Relaxed point defects in CdInBr3 (Pnma)

Each is one defect in a periodic cell, named by the atoms that it adds and removes. Nearby atoms may have rearranged, and its site needn't be the most stable one. Unless it was free, the lattice is the bulk crystal's, which may come from another functional.

One Br vacancy (Br35Cd12In12, charge +1), relaxed in r2SCAN+rVV10:
59
Lattice="7.7858 0 -7.1855 0 -10.7379 0 -7.7858 0 -14.371" pbc="T T T"
Br -2.411 -4.927 -19.27
Br 0.103 -8.094 -18.506
Cd -0.299 -0.05 -18.151
Cd -0.007 -5.333 -17.974
In -3.168 -7.986 -17.749
Br 0.143 -2.626 -17.261
Br 2.439 -5.718 -16.671
Br -5.325 -10.244 -16.615
Br -1.391 -10.315 -15.696
Br -1.461 -5.741 -15.678
Br -3.85 -2.67 -15.027
In 0.647 -7.928 -14.552
In -7.075 -8.049 -14.522
Cd -3.827 -10.726 -14.372
Cd -3.905 -5.37 -14.399
In -0.68 -2.655 -14.163
Br 3.79 -8.084 -13.76
Br -3.881 -8.055 -13.716
Br 1.497 -0.39 -13.199
Br -6.331 -4.956 -13.097
Br 1.454 -4.966 -13.124
Br -6.226 -0.42 -12.883
Br -2.412 -5.019 -12.081
Br -2.437 -0.455 -12.054
Br -0.163 -8.051 -11.466
In -4.554 -2.841 -11.122
In 3.159 -2.77 -10.996
Cd 0.024 -5.35 -10.768
Cd 0.003 -0.023 -10.85
In 4.614 -8.025 -10.575
In -3.212 -8.005 -10.549
Br 0.035 -2.681 -10.093
Br 2.395 -10.265 -9.56
Br 2.423 -5.832 -9.52
Br -1.523 -10.272 -8.507
Br -1.511 -5.826 -8.502
Br 6.311 -5.838 -8.485
Br 6.363 -10.291 -8.384
Br 3.972 -2.696 -7.936
Br -3.872 -2.544 -7.947
In 0.671 -8.083 -7.415
Cd 3.829 -10.727 -7.292
Cd 3.883 -5.379 -7.202
Cd -3.884 -5.276 -7.202
In -0.673 -2.679 -6.959
In 7.086 -2.656 -6.981
Cd -3.686 -0.034 -6.879
Br 3.802 -8.053 -6.504
Br 1.448 -4.921 -5.922
Br 1.431 -0.448 -5.904
Br -2.448 -4.928 -4.905
Br 5.127 -0.481 -4.905
Br -2.369 -0.549 -4.644
Br -0.069 -8.056 -4.289
In 3.136 -2.812 -3.798
Cd -0.007 -5.382 -3.598
Cd 0.096 -10.724 -3.51
Br 0.083 -2.72 -2.852
Br 2.431 -5.849 -2.317

One Cd vacancy (Br36Cd11In12, charge -2), loosely relaxed in r2SCAN+rVV10:
59
Lattice="7.7858 0 -7.1855 0 -10.7379 0 -7.7858 0 -14.371" pbc="T T T"
Br 0.041 -8.004 -18.459
Cd -0.001 -5.368 -17.962
In -2.994 -8.265 -17.774
Br -0.04 -2.732 -17.462
Br 2.451 -10.378 -16.585
Br 2.48 -5.845 -16.629
Br -1.618 -10.412 -15.733
Br -1.487 -5.87 -15.598
Br -3.823 -2.729 -15.168
In 0.627 -8.297 -14.894
Cd -3.892 -5.368 -14.367
In -0.717 -2.63 -14.394
Cd -3.894 0 -14.369
In -7.073 -8.112 -14.338
Cd 3.874 -5.407 -14.344
Br 3.751 -8.057 -13.587
Br -3.966 -8.008 -13.571
Br -6.301 -4.869 -13.143
Br 1.447 -4.855 -13.074
Br 1.462 -0.472 -13.042
Br -6.173 -0.328 -13.012
Br -2.446 -4.75 -12.043
Br -2.398 -0.476 -11.997
Br -0.07 -8.035 -11.51
In 3.168 -2.743 -11.088
In -4.795 -2.48 -10.969
Cd -0.076 -5.363 -10.842
Cd 0.004 -0.006 -10.774
In -3.222 -8.172 -10.478
In 4.627 -7.992 -10.476
Br 0.147 -2.692 -9.981
Br 2.455 -10.284 -9.495
Br 2.408 -5.788 -9.512
Br 6.323 -10.266 -8.521
Br 6.34 -5.884 -8.486
Br -1.456 -5.818 -8.458
Br -1.389 -10.269 -8.424
Br 4.035 -2.684 -7.977
Br -3.827 -2.714 -7.824
In 0.753 -7.977 -7.472
Cd -3.857 -10.715 -7.203
Cd 3.914 -5.332 -7.209
Cd 3.856 -0.025 -7.175
In -0.751 -2.764 -6.91
In 7.154 -2.444 -6.674
Br 3.828 -8.024 -6.551
Br 1.39 -0.473 -5.952
Br 1.458 -4.92 -5.914
Br 5.336 -0.36 -4.975
Br -2.405 -4.95 -4.863
Br 5.308 -4.888 -4.928
Br -2.452 -0.455 -4.886
Br -0.144 -8.046 -4.4
In 3.221 -2.564 -3.891
Cd -0.004 -10.73 -3.603
Cd 0.084 -5.377 -3.527
Br 0.07 -2.703 -2.865
Br 2.396 -10.261 -2.375
Br 2.45 -5.991 -2.326

One Cd vacancy (Br36Cd11In12, charge -1, atomic moments summing to 0.7 μB), loosely relaxed in r2SCAN+rVV10:
59
Lattice="7.7858 0 -7.1855 0 -10.7379 0 -7.7858 0 -14.371" pbc="T T T"
Br -2.46 -4.868 -19.278
Br -2.39 -0.375 -19.314
Br -0.199 -7.993 -18.503
In -2.803 -8.726 -17.861
Cd -0.028 -5.318 -17.932
Br -0.072 -2.703 -17.44
Br 2.414 -5.88 -16.686
Br 2.417 -10.324 -16.613
Br -1.685 -10.263 -15.761
Br -1.507 -5.864 -15.62
Br -3.879 -2.687 -15.141
In 0.662 -8.207 -14.762
In -7.046 -8.045 -14.445
Cd -3.909 -5.368 -14.371
Cd 3.885 -5.393 -14.377
Cd -3.934 -10.732 -14.34
In -0.716 -2.74 -14.349
Br 3.778 -8.055 -13.65
Br -3.958 -8.025 -13.566
Br -6.351 -4.943 -13.137
Br 1.458 -4.91 -13.094
Br 1.452 -0.498 -13.064
Br -6.246 -0.311 -13.099
Br -2.462 -4.797 -12.061
Br -2.348 -0.487 -12.1
Br -0.058 -8.05 -11.477
In 3.197 -2.735 -11.049
In -4.882 -2.371 -11.021
Cd -0.085 -5.363 -10.832
Cd 0.022 -0.016 -10.769
In 4.608 -7.978 -10.551
In -3.223 -8.155 -10.479
Br 0.149 -2.713 -10.001
Br 2.456 -10.259 -9.472
Br 2.414 -5.817 -9.454
Br -1.41 -10.297 -8.455
Br 6.348 -10.222 -8.489
Br 6.326 -5.849 -8.459
Br -1.452 -5.848 -8.444
Br -3.812 -2.713 -7.881
Br 4.039 -2.641 -7.896
In 0.718 -8.042 -7.466
Cd 3.895 -10.71 -7.173
Cd 3.91 -5.33 -7.181
Cd -3.91 -0.002 -7.243
In -0.745 -2.697 -6.908
In 7.221 -2.52 -6.742
Br 3.822 -8.048 -6.264
Br 1.471 -4.881 -5.897
Br 1.446 -0.454 -5.9
Br -2.371 -4.923 -4.87
Br -2.442 -0.439 -4.899
Br -0.138 -8.031 -4.379
In 3.219 -2.683 -3.887
Cd -0.012 -10.718 -3.613
Cd 0.1 -5.376 -3.518
Br 0.144 -2.661 -2.819
Br 2.471 -10.114 -2.393
Br 2.509 -5.99 -2.353

One In vacancy (Br36Cd12In11, charge -1), relaxed in r2SCAN+rVV10:
59
Lattice="7.7858 0 -7.1855 0 -10.7379 0 -7.7858 0 -14.371" pbc="T T T"
Br -2.413 -4.914 -19.254
Br -2.412 -0.445 -19.256
Br -0.091 -8.043 -18.73
Cd 0.014 -10.693 -17.911
Cd 0.008 -5.408 -17.905
In -3.12 -8.051 -17.62
Br 0.043 -2.687 -17.317
Br 2.475 -10.35 -16.739
Br 2.466 -5.767 -16.735
Br -1.412 -10.207 -15.63
Br -1.414 -5.886 -15.612
Br -3.872 -2.681 -15.097
In -7.071 -8.054 -14.637
Cd -3.856 -10.733 -14.394
Cd 3.806 -10.695 -14.387
Cd -3.862 -5.374 -14.392
Cd 3.8 -5.424 -14.382
In -0.723 -2.689 -14.169
Br -3.996 -8.058 -13.655
Br 3.722 -8.061 -13.676
Br -6.321 -4.945 -13.099
Br -6.323 -0.422 -13.094
Br 1.485 -4.807 -13.038
Br 1.487 -0.566 -13.028
Br -2.417 -4.888 -12.086
Br -2.409 -0.482 -12.094
Br -0.068 -8.042 -11.542
In -4.616 -2.684 -10.969
In 3.17 -2.689 -11.046
Cd -0.001 -10.69 -10.798
Cd -0.007 -5.405 -10.792
In 4.583 -8.053 -10.618
In -3.141 -8.053 -10.535
Br 0.072 -2.691 -10.07
Br 2.435 -10.28 -9.472
Br 2.43 -5.834 -9.471
Br -1.48 -10.313 -8.484
Br 6.319 -10.287 -8.486
Br -1.486 -5.793 -8.467
Br 6.319 -5.817 -8.469
Br -3.81 -2.684 -7.855
Br 3.974 -2.681 -7.844
In 0.691 -8.05 -7.478
Cd 3.898 -10.726 -7.172
Cd 3.898 -5.379 -7.173
In -0.746 -2.696 -6.983
In 7.101 -2.687 -6.9
Br 3.796 -8.057 -6.443
Br 1.459 -4.918 -5.909
Br 1.457 -0.461 -5.9
Br -2.432 -4.943 -4.903
Br -2.429 -0.422 -4.91
Br -0.058 -8.047 -4.311
In 3.189 -2.684 -3.859
Cd -0.016 -5.367 -3.604
Cd -0.015 -0.001 -3.608
Br 0.062 -2.691 -2.893
Br 2.427 -10.299 -2.325
Br 2.424 -5.816 -2.322

One interstitial Br atom (Br37Cd12In12, charge +1), loosely relaxed in r2SCAN+rVV10:
61
Lattice="7.7858 0 -7.1855 0 -10.7379 0 -7.7858 0 -14.371" pbc="T T T"
Br 0.006 -8.049 -18.789
Cd 0.011 -10.723 -18.167
Cd 0.012 -5.388 -18.175
In -3.207 -8.053 -17.843
Br 0.223 -2.698 -17.564
Br 2.39 -10.167 -16.431
Br 2.384 -5.953 -16.43
Br -1.347 -10.461 -15.859
Br -1.355 -5.668 -15.858
Br -3.912 -2.685 -15.196
Br -3.68 -8.062 -14.67
In -6.952 -8.036 -14.731
Cd -3.788 -5.344 -14.483
Cd -3.788 -0.03 -14.472
In 0.3 -8.058 -14.369
In -0.679 -2.698 -14.423
Cd 3.715 -5.066 -14.142
Cd 3.712 -0.264 -14.107
Br 3.731 -8.068 -13.668
Br -6.2 -5.052 -13.186
Br -6.188 -0.321 -13.153
Br 1.317 -4.863 -12.991
Br 1.304 -0.531 -12.978
Br -2.305 -4.724 -12.258
Br -2.299 -0.658 -12.257
Br -3.492 -8.072 -11.554
In -4.517 -2.691 -11.333
Br 0.189 -8.047 -11.23
In 3.017 -2.697 -10.864
Cd -0.142 -10.734 -10.674
Cd -0.143 -5.366 -10.675
In 4.621 -8.036 -10.38
Br -0.04 -2.693 -9.83
Br 2.416 -10.39 -9.514
Br 2.413 -5.721 -9.505
In -3.577 -8.062 -9.11
Br 6.382 -10.242 -8.543
Br -1.735 -10.06 -8.51
Br -1.747 -6.044 -8.497
Br 6.372 -5.846 -8.542
Br -3.752 -2.666 -8.119
Br 4.058 -2.675 -7.927
In 0.838 -8.055 -7.536
Cd 3.908 -0.009 -7.253
Cd 3.907 -5.348 -7.246
In 7.169 -2.674 -7.072
Br 3.872 -8.052 -6.671
In -0.702 -2.675 -6.639
Br 1.388 -4.976 -6.051
Br 1.387 -0.375 -6.038
Br 5.385 -4.84 -5.023
Br 5.384 -0.515 -5.021
Br -2.504 -4.924 -4.822
Br -2.495 -0.457 -4.801
Br -0.176 -8.043 -4.427
In 3.136 -2.681 -3.937
Cd 0.052 -5.405 -3.654
Cd 0.054 -10.684 -3.642
Br 0 -2.687 -3.09
Br 2.5 -10.414 -2.488
Br 2.493 -5.718 -2.494

One interstitial Br atom (Br37Cd12In12, charge -1), relaxed in r2SCAN+rVV10:
61
Lattice="7.7858 0 -7.1855 0 -10.7379 0 -7.7858 0 -14.371" pbc="T T T"
Br -0.821 -7.818 -19.168
Cd 0.591 -9.969 -18.198
Cd 0.045 -5.416 -18.194
In -3.615 -8.476 -17.902
Br 0.133 -2.804 -17.678
Br 2.333 -5.921 -16.567
Br -5.405 -10.551 -16.415
Br -1.058 -10.429 -16.235
Br -1.288 -5.529 -15.809
Br -3.657 -2.64 -14.99
In -7.007 -7.813 -14.773
Br -3.06 -8.075 -14.707
In -0.524 -2.526 -14.68
In 0.329 -8.032 -14.452
Cd -3.735 -5.307 -14.51
Cd 3.787 -5.431 -14.233
Cd 3.889 -0.034 -14.135
Cd -4.193 -10.258 -13.789
Br 3.715 -8.08 -13.574
Br -6.233 -4.96 -13.281
Br 1.309 -5.01 -13.026
Br -6.365 -0.824 -13.003
Br 1.407 -0.359 -12.987
Br -2.293 -0.598 -12.233
Br -5.199 -8.301 -12.047
Br -2.531 -5.261 -12.04
Br -0.112 -8.102 -11.268
In 3.045 -2.764 -11.169
In -4.545 -2.856 -10.873
Cd -0.137 -5.357 -10.733
Cd -0.08 -0.052 -10.682
In 4.602 -8.04 -10.406
Br 0.018 -2.716 -9.966
In -3.109 -8.067 -9.904
Br 2.346 -5.833 -9.501
Br -5.06 -10.653 -9.383
Br 2.384 -10.292 -9.447
Br 6.328 -5.851 -8.461
Br 6.372 -10.195 -8.419
Br -1.425 -10.489 -8.287
Br -1.51 -5.667 -8.328
Br 3.913 -2.699 -8.118
Br -3.971 -2.78 -7.63
In 0.682 -8.053 -7.461
Cd 3.793 -5.311 -7.2
Cd 3.848 -0.079 -7.215
In 6.899 -2.757 -6.891
In -0.79 -2.676 -6.787
Br 3.716 -8.029 -6.729
Br 1.375 -4.89 -5.939
Br 1.429 -0.425 -5.802
Br 5.212 -4.738 -4.99
Br 5.276 -0.509 -5.039
Br -2.495 -4.988 -4.758
Br -2.487 -0.45 -4.69
Br -0.027 -8.048 -4.259
Cd 0.027 -5.353 -3.583
In 3.213 -2.605 -3.647
Cd 0.027 -10.726 -3.481
Br -0.025 -2.708 -2.895
Br 2.503 -5.776 -2.419

One interstitial Cd atom (Br36Cd13In12, charge +2), relaxed in r2SCAN+rVV10:
61
Lattice="7.7858 0 -7.1855 0 -10.7379 0 -7.7858 0 -14.371" pbc="T T T"
Br -2.387 -0.521 -19.276
Br -0.068 -8.044 -18.703
Cd 0.057 -10.724 -18.068
Cd -0.07 -5.338 -18.145
In -3.211 -8.032 -17.805
Br 0.229 -2.706 -17.358
Br 2.335 -10.233 -16.594
Br 2.325 -5.901 -16.571
Br -1.592 -10.583 -15.838
Br -1.41 -5.689 -15.74
Br -3.833 -2.731 -15.036
In -7.085 -8.043 -14.66
In 0.971 -7.354 -14.712
Cd -4.059 -0.048 -14.498
Cd -3.864 -5.442 -14.397
In -0.727 -2.815 -14.282
Cd 3.776 -0.045 -14.295
Br -3.569 -8.142 -13.799
Cd -0.66 -9.3 -13.655
Br 3.628 -8.015 -13.701
Br 1.444 -5.052 -13.081
Br -6.22 -4.95 -13.079
Br -6.318 -0.477 -13.137
Br 1.348 -0.471 -12.96
Br -2.267 -0.327 -12.153
Br -2.401 -4.983 -12.06
Br -0.006 -8.133 -11.166
In -4.55 -2.621 -11.147
In 3.213 -2.715 -10.875
Cd -0.055 -5.378 -10.685
In 4.602 -8.039 -10.491
In -3.199 -8.116 -10.419
Cd 0.038 -0.158 -10.427
Br 0.041 -2.776 -9.865
Br 2.507 -10.351 -9.46
Br 2.415 -5.821 -9.498
Br 6.356 -10.249 -8.475
Br -1.587 -10.237 -8.373
Br -1.507 -5.948 -8.406
Br 6.36 -5.86 -8.441
Br -3.932 -2.687 -7.938
Br 3.986 -2.703 -7.884
In 0.753 -8.081 -7.382
Cd 3.872 -5.389 -7.206
Cd -3.749 -5.245 -7.093
Cd 3.932 -0.013 -7.144
In 7.073 -2.76 -7.029
In -0.742 -2.665 -6.717
Br 3.846 -8.065 -6.479
Br 1.438 -4.923 -5.919
Br 1.432 -0.454 -5.922
Br 5.292 -4.89 -4.895
Br -2.469 -4.934 -4.754
Br -2.538 -0.426 -4.839
Br -0.121 -8.044 -4.335
In 3.133 -2.666 -3.853
Cd -0.056 -10.725 -3.628
Cd 0.038 -5.39 -3.582
Br 0.007 -2.69 -2.952
Br 2.413 -10.268 -2.426
Br 2.465 -5.854 -2.315

One interstitial In atom (Br36Cd12In13, charge +3), loosely relaxed in r2SCAN+rVV10:
61
Lattice="7.7858 0 -7.1855 0 -10.7379 0 -7.7858 0 -14.371" pbc="T T T"
Br -2.344 -4.963 -19.25
Br -2.33 -0.413 -19.268
Br -0.063 -8.063 -18.315
In -3.301 -8.067 -17.716
Cd -0.055 -5.268 -17.73
Cd -0.045 -0.138 -17.724
Br 0.108 -2.708 -17.015
Br 2.437 -10.301 -16.7
Br 2.425 -5.828 -16.674
Br -1.542 -10.182 -15.571
Br -1.528 -5.942 -15.544
Br -3.965 -2.711 -15.105
In 0.783 -8.064 -14.466
Cd -3.857 -5.297 -14.305
Cd -3.853 -0.133 -14.322
In -0.719 -2.723 -13.865
Br 3.95 -8.064 -13.83
Br -3.922 -8.084 -13.479
In -6.535 -8.097 -13.346
Br 1.473 -4.957 -13.07
Br 1.471 -0.447 -13.072
Br -6.364 -5.251 -13.014
Br -6.376 -0.171 -13.024
Br -2.473 -4.942 -11.976
Br -2.485 -0.485 -11.988
Br -0.011 -8.063 -11.377
In -4.549 -2.721 -10.985
In 3.164 -2.671 -10.957
Cd 0.019 -5.381 -10.759
Cd -0.004 -0.018 -10.79
In 4.392 -8.071 -10.738
In -3.059 -8.036 -10.17
Br 0.043 -2.704 -10.131
Br 2.459 -10.314 -9.434
Br 2.468 -5.825 -9.437
Br 6.387 -10.185 -8.627
Br 6.391 -5.891 -8.6
Br -1.393 -10.36 -8.446
Br -1.39 -5.768 -8.409
Br -3.814 -2.686 -7.991
Br 4.242 -2.695 -7.836
In 0.789 -8.088 -7.592
Cd 3.944 -5.414 -7.183
Cd -3.899 -5.334 -7.218
Cd -3.906 -0.041 -7.235
Cd 3.941 -0.002 -7.185
In -0.716 -2.673 -7.104
In 7.142 -2.724 -6.718
Br 3.915 -8.074 -6.494
Br 1.548 -4.833 -5.932
Br 1.519 -0.493 -5.908
Br -2.506 -4.893 -4.879
Br -2.486 -0.458 -4.9
Br 0.049 -8.028 -4.196
In 3.286 -2.687 -3.961
Cd -0.058 -5.136 -3.828
Cd -0.055 -0.282 -3.77
Br 0.211 -2.72 -2.664
Br 2.32 -10.203 -2.215
Br 2.332 -5.932 -2.2
In 0.396 -8.032 -1.562

One interstitial In atom (Br36Cd12In13, charge +1), relaxed in r2SCAN+rVV10:
61
Lattice="7.7858 0 -7.1855 0 -10.7379 0 -7.7858 0 -14.371" pbc="T T T"
Br -0.448 -8.07 -18.668
Cd -0.105 -5.349 -18.014
Cd -0.114 -0.06 -18.017
In -3.481 -8.064 -17.675
Br 0.189 -2.702 -17.328
Br 2.32 -10.262 -16.617
Br 2.328 -5.876 -16.627
Br -1.411 -10.506 -15.674
Br -1.407 -5.62 -15.663
Br -3.983 -2.691 -14.992
In -7.095 -8.054 -14.898
In 0.585 -8.071 -14.525
Cd -3.852 -5.333 -14.386
Cd 3.841 -5.328 -14.358
Cd -3.849 -0.052 -14.388
Br -3.549 -8.06 -14.323
Cd 3.845 -0.069 -14.349
In -0.716 -2.697 -14.219
Br 3.831 -8.071 -13.792
Br -6.317 -5.143 -13.089
Br 1.422 -4.933 -13.09
Br 1.419 -0.46 -13.075
Br -6.307 -0.245 -13.074
Br -2.493 -5.06 -12.008
Br -2.498 -0.294 -11.998
In -5.209 -8.084 -11.744
Br -0.065 -8.06 -11.343
In -4.541 -2.693 -11.131
In 3.172 -2.702 -11.013
Cd -0.002 -5.344 -10.783
Cd -0.002 -0.061 -10.772
In 4.59 -8.058 -10.616
Br 0.043 -2.709 -10.036
In -2.761 -8.074 -9.876
Br 2.429 -10.289 -9.509
Br 2.428 -5.844 -9.503
Br 6.337 -10.256 -8.512
Br 6.334 -5.862 -8.5
Br -1.434 -10.399 -8.408
Br -1.446 -5.738 -8.409
Br -3.873 -2.696 -7.993
Br 4.068 -2.694 -7.954
In 0.794 -8.057 -7.424
Cd 3.897 -5.384 -7.228
Cd 3.892 -0.011 -7.236
In 7.11 -2.696 -6.986
In -0.727 -2.702 -6.898
Br 3.822 -8.07 -6.522
Br 1.466 -4.916 -5.948
Br 1.464 -0.489 -5.933
Br -2.493 -4.954 -4.877
Br 5.327 -4.824 -4.943
Br 5.322 -0.565 -4.948
Br -2.496 -0.438 -4.873
Br 0.008 -8.06 -4.267
In 3.097 -2.696 -3.836
Cd -0.034 -5.362 -3.665
Cd -0.036 -0.032 -3.662
Br -0.049 -2.705 -2.957
Br 2.39 -10.424 -2.325
Br 2.385 -5.719 -2.325

One interstitial In atom (Br36Cd12In13, charge +2, atomic moments summing to 0.8 μB), loosely relaxed in r2SCAN+rVV10:
61
Lattice="7.7858 0 -7.1855 0 -10.7379 0 -7.7858 0 -14.371" pbc="T T T"
Br -0.222 -8.063 -18.635
Cd -0.138 -5.288 -18.005
Cd -0.155 -0.139 -18.013
In -3.326 -8.056 -17.64
Br 0.179 -2.707 -17.228
Br 2.275 -10.305 -16.62
Br 2.295 -5.846 -16.643
Br -1.462 -10.351 -15.691
Br -1.469 -5.759 -15.668
Br -3.995 -2.69 -15.1
In -7.13 -8.058 -14.934
In 0.606 -8.055 -14.543
Cd -3.879 -5.307 -14.413
Cd -3.858 -0.08 -14.427
Cd 3.824 -5.305 -14.336
Cd 3.825 -0.086 -14.321
In -0.771 -2.702 -14.166
Br -3.793 -8.063 -14.01
Br 3.828 -8.068 -13.856
Br -6.291 -5.187 -13.066
Br 1.393 -4.907 -13.134
Br 1.388 -0.485 -13.117
Br -6.268 -0.162 -13.029
Br -2.461 -5.01 -12.033
Br -2.465 -0.363 -12.033
In -5.151 -8.132 -11.425
Br -0.168 -8.059 -11.362
In -4.536 -2.709 -11.151
In 3.208 -2.698 -10.95
Cd 0.03 -5.284 -10.802
Cd 0.023 -0.116 -10.795
In 4.596 -8.062 -10.664
In -2.585 -8.057 -9.952
Br 0.063 -2.704 -9.927
Br 2.418 -10.268 -9.548
Br 2.417 -5.871 -9.54
Br 6.324 -10.311 -8.525
Br -1.521 -10.25 -8.514
Br -1.521 -5.88 -8.502
Br 6.321 -5.809 -8.51
Br -3.811 -2.693 -8.024
Br 4.05 -2.693 -7.902
In 0.828 -8.065 -7.355
Cd 3.874 -10.723 -7.262
Cd 3.88 -5.407 -7.254
In 7.126 -2.699 -7.037
In -0.72 -2.707 -6.776
Br 3.859 -8.07 -6.458
Br 1.432 -4.957 -5.992
Br 1.423 -0.438 -5.984
Br 5.315 -0.539 -4.951
Br -2.477 -4.961 -4.904
Br 5.33 -4.842 -4.947
Br -2.475 -0.436 -4.901
Br -0.037 -8.06 -4.27
In 3.106 -2.7 -3.93
Cd -0.006 -5.373 -3.652
Cd -0.004 -0.022 -3.65
Br -0.029 -2.704 -2.995
Br 2.424 -10.347 -2.364
Br 2.422 -5.791 -2.365

Br in place of one Cd atom (Br37Cd11In12, charge -1), relaxed in r2SCAN+rVV10:
60
Lattice="7.7858 0 -7.1855 0 -10.7379 0 -7.7858 0 -14.371" pbc="T T T"
Br -0.265 -7.662 -19.117
Cd 0.01 -5.374 -17.968
Br -0.038 -10.702 -17.878
In -3.098 -8.102 -17.947
Br 0.267 -3.068 -16.854
Br 2.525 -6.097 -16.692
Br -5.35 -10.32 -16.609
Br -1.374 -10.364 -15.782
Br -1.599 -6.119 -15.649
Br -3.7 -2.621 -15.121
In -7.105 -7.961 -14.812
In 0.879 -8.185 -14.699
Cd -3.891 -5.368 -14.373
Cd -3.986 -0.021 -14.322
In -0.682 -2.776 -13.951
Br -4.09 -8.116 -13.625
Br 3.904 -8.042 -13.422
Br 1.423 -5.059 -13.179
Br -6.18 -4.617 -13.102
Br 1.493 -0.464 -13.103
Br -6.455 -0.379 -12.871
Br -2.411 -0.418 -12.166
Br -2.473 -4.959 -12.031
Br 0.008 -8.088 -11.567
In 3.119 -2.856 -11.274
Cd -0.035 -5.433 -10.856
Cd 0.045 -0.03 -10.859
In -4.68 -2.62 -10.809
In -3.098 -8.156 -10.557
In 4.688 -7.889 -10.297
Br 0.032 -2.723 -10.167
Br 2.467 -10.175 -9.59
Br 2.378 -5.816 -9.522
Br -4.921 -10.325 -9.27
Br -1.253 -10.325 -8.494
Br 6.306 -10.278 -8.464
Br -1.41 -5.847 -8.476
Br 6.369 -5.685 -8.39
Br 3.888 -2.705 -8.152
Br -3.861 -2.797 -7.712
In 0.739 -7.989 -7.359
Cd 3.641 -0.076 -7.313
Cd -3.855 -5.48 -7.237
Cd -3.635 -10.673 -7.067
Cd 3.86 -5.262 -7.142
In -0.732 -2.755 -7.024
In 6.924 -2.55 -6.864
Br 3.866 -7.948 -6.665
Br 1.416 -4.892 -5.907
Br 1.262 -0.421 -5.89
Br 4.957 -0.429 -5.122
Br -2.365 -4.931 -4.862
Br 5.267 -4.649 -4.876
Br -2.451 -0.562 -4.796
Br -0.018 -8.017 -4.218
In 3.111 -2.584 -3.831
Cd -0.023 -10.709 -3.516
Cd 0.048 -5.307 -3.523
Br 0.005 -2.655 -2.816
Br 2.484 -5.784 -2.349

Br in place of one Cd atom (Br37Cd11In12, charge -2, atomic moments summing to 0.8 μB), relaxed in r2SCAN+rVV10:
60
Lattice="7.7858 0 -7.1855 0 -10.7379 0 -7.7858 0 -14.371" pbc="T T T"
Br 0.083 -7.736 -18.379
Cd -0.227 -5.079 -18.125
In -3.063 -8.094 -17.859
Br -0.436 -2.373 -17.848
Br 2.342 -10.44 -16.501
Br 1.571 -4.62 -16.128
Br -1.63 -10.14 -15.741
Br -1.742 -5.764 -15.684
Br -3.901 -2.629 -15.293
In 0.614 -7.96 -15.228
In -0.614 -2.784 -14.692
Cd -3.89 -10.715 -14.519
In -7.104 -8.017 -14.32
Cd -3.988 -5.26 -14.292
Cd 3.797 -10.582 -14.23
Br -3.979 -7.952 -13.51
Br 3.511 -7.956 -13.338
Br -6.359 -4.673 -13.122
Br 1.361 -0.507 -13.094
Br -6.094 -0.188 -13.039
Br 1.339 -4.886 -12.815
Br -2.268 -0.768 -12.19
Br -2.51 -4.486 -12.07
Br -0.513 -8.07 -11.445
In 3.101 -2.79 -11.179
In -3.267 -9.124 -10.863
In -5 -2.483 -10.903
Cd -0.298 -5.303 -10.754
Cd 0.05 -0.033 -10.774
In 4.681 -7.806 -10.393
Br -4.172 -6.929 -9.755
Br 0.19 -2.566 -9.793
Br 2.424 -10.061 -9.614
Br 2.357 -5.748 -9.506
Br 6.37 -10.151 -8.559
Br -1.669 -10.113 -8.537
Br 6.384 -5.675 -8.422
Br -1.252 -5.563 -8.247
Br 3.999 -2.534 -8.026
Br -3.72 -2.684 -7.622
In 0.751 -7.95 -7.508
Cd 3.829 -10.609 -7.316
Cd -3.892 -5.473 -7.323
Cd 3.884 -5.197 -7.329
Br 3.781 -7.9 -6.667
In -0.75 -2.694 -6.707
In 7.138 -2.161 -6.738
Br 1.352 -0.267 -6.066
Br 1.514 -4.807 -5.859
Br 5.282 -0.086 -5.115
Br 5.117 -4.88 -4.922
Br -2.436 -4.947 -4.842
Br -2.501 -0.336 -4.828
Br -0.147 -7.923 -4.449
In 3.263 -2.349 -4.018
Cd -0.019 -10.599 -3.689
Cd 0.062 -5.256 -3.539
Br 0.116 -2.562 -2.948
Br 2.36 -10.098 -2.411
Br 2.333 -5.981 -2.219

Br in place of one In atom (Br37Cd12In11, charge -2), relaxed in r2SCAN+rVV10:
60
Lattice="7.7858 0 -7.1855 0 -10.7379 0 -7.7858 0 -14.371" pbc="T T T"
Br -2.411 -0.509 -19.32
Br -2.415 -4.928 -19.129
Br -0.218 -8.042 -18.904
Cd 0.048 -10.677 -18.149
Cd 0.117 -5.45 -17.993
In -3.109 -8.04 -17.495
Br 0.22 -2.674 -17.547
Br 2.537 -5.594 -16.734
Br -1.615 -10.711 -15.94
Br -1.291 -5.706 -15.657
Br -3.856 -2.762 -15.113
Br 0.608 -8.614 -14.81
In -6.969 -8.044 -14.765
Cd 2.839 -10.314 -14.703
Cd -3.783 -5.407 -14.407
In -0.736 -2.636 -14.368
Cd -3.914 -0.048 -14.406
Cd 2.093 -6.606 -14.299
Br -3.765 -8.096 -13.776
Br -6.402 -0.462 -13.384
Br -6.232 -5.038 -13.139
Br 1.622 -4.581 -12.795
Br 1.529 -0.761 -12.676
Br -2.262 -0.525 -12.268
Br -2.286 -4.89 -12.134
Br 0.191 -7.904 -11.313
In -4.401 -2.567 -10.885
In 3.57 -2.639 -10.822
Cd 0.025 -10.622 -10.672
In 4.735 -8.044 -10.589
Cd 0.092 -5.232 -10.569
In -2.851 -7.773 -10.505
Br -5.181 -10.211 -10.198
Br 0.253 -2.626 -9.825
Br 2.542 -10.185 -9.385
Br 2.561 -5.846 -9.347
Br -1.468 -10.22 -8.58
Br -1.506 -5.696 -8.488
Br 6.282 -10.113 -8.427
Br 6.332 -5.904 -8.33
Br -4.07 -2.152 -7.862
Br 4.032 -2.694 -7.678
In 0.57 -7.966 -7.478
Cd 3.837 -10.67 -7.099
Cd 3.874 -5.422 -7.015
In -1.072 -2.649 -6.907
In 7.079 -2.847 -6.752
Br -3.572 -8.168 -6.639
Br 3.67 -8.047 -6.173
Br 1.414 -4.81 -5.86
Br 1.399 -0.542 -5.887
Br -2.354 -4.97 -4.837
Br -2.316 -0.371 -4.843
Br 0.029 -8.024 -4.198
In 3.119 -2.67 -3.936
Cd -0.063 -5.312 -3.538
Cd -0.032 -0.027 -3.527
Br 0.165 -2.681 -2.647
Br 2.48 -10.313 -2.433
Br 2.468 -5.824 -2.347
